Relaxed point defects in S2In2Se (R3m)

Each is one defect in a periodic cell, named by the atoms that it adds and removes. Nearby atoms may have rearranged, and its site needn't be the most stable one. Unless it was free, the lattice is the bulk crystal's, which may come from another functional.

Cl in place of one S atom (ClIn20S19Se10, charge +1), relaxed in r2SCAN+rVV10:
50
Lattice="-9.8439 3.41 0 -3.9375 -4.5467 -9.3506 -5.9063 -5.6834 9.3506" pbc="T T T"
Cl -3.948 -4.545 -9.214
In -6.104 -3.301 -8.265
S -13.783 -3.381 -5.895
S -9.846 -3.405 -5.931
S -5.881 -3.415 -5.898
S -11.834 -0.011 -5.903
In -9.839 -5.7 -4.375
In -7.866 -2.275 -4.371
In -5.921 -5.7 -4.323
In -11.783 -2.293 -4.332
In -3.922 -2.246 -4.319
Se -15.751 -4.573 -2.988
Se -11.799 -4.571 -2.983
Se -7.882 -4.55 -2.984
Se -13.767 -1.142 -2.99
Se -9.824 -1.136 -2.99
Se -5.907 -1.125 -2.991
S -15.755 -6.82 -0.091
S -11.809 -6.82 -0.099
S -7.889 -6.809 -0.094
S -13.802 -3.4 -0.104
S -9.859 -3.418 -0.073
S -5.9 -3.393 -0.094
S -11.833 -0.002 -0.089
S -7.897 -0.01 -0.094
S -3.964 0.006 -0.077
In -13.771 -5.657 0.978
In -9.849 -5.68 1.016
In -5.904 -5.654 0.981
In -11.838 -2.3 0.991
In -7.875 -2.307 0.992
In -3.948 -2.272 1.017
In -5.952 1.136 1.008
In -17.53 -5.563 1.084
In -9.863 0.902 1.094
S -13.786 -5.689 3.396
S -9.851 -5.689 3.427
S -5.922 -5.688 3.394
S -11.815 -2.254 3.406
S -7.882 -2.256 3.407
S -3.93 -2.263 3.426
In -15.741 -4.545 4.978
In -11.815 -4.537 4.964
In -7.864 -4.546 4.961
In -9.839 -1.151 4.994
In -13.781 -1.148 4.96
Se -9.835 -3.431 6.35
Se -5.893 -3.431 6.349
Se -7.843 -6.806 6.375
Se -13.778 -3.411 6.355

Cl in place of one S atom (ClIn20S19Se10, charge -1), relaxed in r2SCAN+rVV10:
50
Lattice="-9.8439 3.41 0 -3.9375 -4.5467 -9.3506 -5.9063 -5.6834 9.3506" pbc="T T T"
In -5.778 -3.958 -8.239
S -9.863 -3.375 -5.913
S -11.835 -0.016 -5.93
S -13.764 -3.46 -5.807
S -5.896 -3.358 -5.828
In -9.822 -5.663 -4.466
In -5.851 -5.663 -4.36
In -11.813 -2.337 -4.292
In -7.854 -2.283 -4.333
In -3.951 -2.259 -4.298
Se -7.874 -4.581 -2.997
Se -15.774 -4.549 -2.966
Se -9.832 -1.146 -2.971
Se -11.756 -4.609 -2.928
Se -13.746 -1.13 -2.925
Se -5.918 -1.105 -2.938
Cl -19.074 -6.404 -0.423
S -7.771 -6.705 -0.066
S -6.035 -3.33 -0.082
S -11.936 -0.081 -0.067
S -15.609 -6.826 -0.045
S -13.769 -3.509 -0.01
S -9.885 -3.461 -0.033
S -4.087 0.02 -0.031
S -11.688 -7.126 0.097
S -8.18 0.218 0.087
In -4.03 -2.269 0.934
In -13.587 -5.838 1.022
In -9.822 -5.762 1.014
In -5.826 -5.582 0.985
In -11.839 -2.301 1.013
In -8.012 -2.129 0.979
In -6.053 1.136 1.012
In -17.365 -5.488 1.064
In -10.293 1.49 1.135
S -13.774 -5.702 3.433
S -9.828 -5.685 3.438
S -5.902 -5.681 3.393
S -11.801 -2.27 3.426
S -7.892 -2.252 3.395
S -3.917 -2.264 3.361
In -7.868 -4.535 4.934
In -13.766 -1.13 4.941
In -15.765 -4.572 4.975
In -11.803 -4.546 4.953
In -9.833 -1.131 5.051
Se -13.769 -3.428 6.3
Se -5.901 -3.372 6.258
Se -7.84 -6.793 6.381
Se -9.826 -3.432 6.359

Cl in place of one S atom (ClIn20S19Se10, atomic moments summing to 0.6 μB), relaxed in r2SCAN+rVV10:
50
Lattice="-9.8439 3.41 0 -3.9375 -4.5467 -9.3506 -5.9063 -5.6834 9.3506" pbc="T T T"
In -5.94 -3.689 -8.264
S -13.763 -3.388 -5.852
S -9.842 -3.381 -5.913
S -11.823 -0.006 -5.893
S -5.868 -3.377 -5.846
In -9.82 -5.68 -4.423
In -5.864 -5.664 -4.34
In -11.783 -2.305 -4.299
In -7.852 -2.275 -4.345
In -3.925 -2.242 -4.278
Se -15.749 -4.552 -2.988
Se -11.768 -4.59 -2.958
Se -7.868 -4.564 -2.991
Se -9.813 -1.134 -2.97
Se -13.741 -1.129 -2.937
Se -5.912 -1.111 -2.949
Cl -19.315 -6.619 -0.179
S -15.673 -6.82 -0.06
S -7.838 -6.767 -0.077
S -5.984 -3.364 -0.082
S -11.908 -0.038 -0.103
S -4.077 0 -0.08
S -11.749 -7.013 0.029
S -13.783 -3.463 -0.048
S -9.878 -3.456 -0.048
S -8.07 0.109 0.025
In -13.666 -5.758 1.009
In -9.845 -5.735 1.029
In -5.87 -5.625 0.977
In -11.833 -2.289 0.995
In -4.002 -2.269 0.971
In -7.96 -2.217 0.989
In -6.019 1.136 1.02
In -17.414 -5.513 1.099
In -10.11 1.266 1.087
S -13.769 -5.686 3.425
S -9.826 -5.684 3.446
S -5.905 -5.681 3.392
S -11.794 -2.254 3.41
S -7.88 -2.252 3.407
S -3.922 -2.255 3.388
In -13.762 -1.127 4.932
In -15.733 -4.549 4.983
In -11.796 -4.54 4.962
In -7.856 -4.531 4.951
In -9.826 -1.136 5.017
Se -13.753 -3.401 6.324
Se -5.882 -3.401 6.307
Se -7.821 -6.788 6.387
Se -9.824 -3.421 6.356
